Relaxed surfaces of La2Ru3Ga9 (Cmcm)

Miller indices refer to the conventional cell with roughly a = 12.9 Å, b = 7.7 Å, c = 9.9 Å. A slab's termination, or an adsorbate's site, needn't be the most stable one. Unless it was free, the lattice is the bulk crystal's, which may come from another functional.

A (001) slab (36 Ga, 8 La and 12 Ru atoms), relaxed in r2SCAN with the first 28 atoms held:
56
Lattice="7.5065 0 0 -3.6011 6.5864 0 0 0 33.7493" pbc="T T F"
Ga 0.547 0.922 12.794
Ga 2.887 2.236 12.794
Ga 0.577 3.606 12.794
La 5.072 4.447 12.794
La 1.468 6.583 12.794
Ga 2.485 0.104 14.581
Ga -1.101 2.231 14.581
Ga 2.568 4.331 14.738
Ru 0 0 15.281
Ru 3.902 2.137 15.281
Ru 0.004 4.449 15.281
Ga 1.338 2.256 15.825
Ga 5.006 4.356 15.981
Ga 1.42 6.482 15.981
La 2.437 0.003 17.768
La -1.167 2.14 17.768
Ga 3.328 2.98 17.768
Ga 1.018 4.35 17.768
Ga 3.359 5.664 17.768
Ga 5.006 4.356 19.556
Ga 1.42 6.482 19.556
Ga 1.338 2.256 19.712
Ru 0 0 20.255
Ru 3.902 2.137 20.255
Ru 0.004 4.449 20.255
Ga 2.568 4.331 20.799
Ga 2.485 0.104 20.955
Ga -1.101 2.231 20.955
La 6.308 2.134 7.726
La -1.153 6.558 7.726
Ga 3.322 2.937 7.797
Ga 0.983 4.324 7.797
Ga 3.366 5.677 7.755
Ga 4.957 4.349 9.538
Ga 1.438 6.436 9.538
Ga 1.335 2.252 9.635
Ru 3.95 2.09 10.359
Ru -0.061 4.469 10.359
Ru 3.904 6.584 10.366
Ga 2.545 4.291 10.814
Ga 2.468 0.13 10.946
Ga -1.07 2.228 10.946
Ga 0.55 0.927 22.73
Ga 2.871 2.236 22.722
Ga 0.585 3.592 22.722
La 5.07 0.003 22.782
La -2.43 4.45 22.782
Ga 2.487 0.077 24.805
Ga -1.125 2.219 24.805
Ga 2.574 4.341 24.879
Ru 3.889 2.181 25.108
Ru 0.048 4.459 25.108
Ru 3.871 6.528 25.08
Ga 1.312 2.213 25.68
Ga 5.088 4.379 25.922
Ga 1.402 6.565 25.922

A (100) slab (36 Ga, 8 La and 12 Ru atoms), relaxed in r2SCAN with the first 20 atoms held:
56
Lattice="7.6572 0 0 0 9.9483 0 0 0 27.2106" pbc="T T F"
Ru 0 0 12.011
Ru 0 4.974 12.011
Ga 2.472 0.7 12.192
La 5.074 2.487 12.182
Ga 2.472 4.274 12.192
Ga 5.186 5.674 12.192
La 2.583 7.461 12.182
Ga 5.186 9.248 12.192
Ga 0.432 2.487 12.934
Ga 7.225 7.461 12.934
Ru 3.829 0 14.277
Ga 6.451 0.543 14.277
Ga 2.756 2.487 14.277
Ga 6.451 4.431 14.277
Ru 3.829 4.974 14.277
Ga 1.206 5.518 14.277
Ga 4.901 7.461 14.277
Ga 1.206 9.405 14.277
Ga 0.432 2.487 15.62
Ga 7.225 7.461 15.62
Ga 7.328 2.487 7.302
Ga 0.329 7.461 7.302
Ru 0 0 7.712
Ga 2.425 0.14 7.706
Ga 2.425 4.834 7.706
Ru 0 4.974 7.712
Ga 5.232 5.114 7.706
Ga 5.232 9.808 7.706
Ga 4.342 2.487 9.369
Ga 3.315 7.461 9.369
Ru 3.829 0 9.776
Ru 3.829 4.974 9.776
Ga 6.439 0.774 9.885
La 1.342 2.487 9.88
Ga 6.439 4.2 9.885
Ga 1.218 5.748 9.885
La 6.315 7.461 9.88
Ga 1.218 9.174 9.885
La 5.096 2.487 16.264
La 2.562 7.461 16.264
Ga 2.526 0.696 16.402
Ga 2.526 4.278 16.402
Ga 5.132 5.67 16.402
Ga 5.132 9.252 16.402
Ru 0 0 16.592
Ru 0 4.974 16.592
Ru 3.829 0 18.524
Ru 3.829 4.974 18.524
Ga 6.196 0.728 18.565
Ga 6.196 4.246 18.565
Ga 1.462 5.702 18.565
Ga 1.462 9.22 18.565
La 1.227 2.487 18.694
La 6.43 7.461 18.694
Ga 4.218 2.487 19.218
Ga 3.439 7.461 19.218
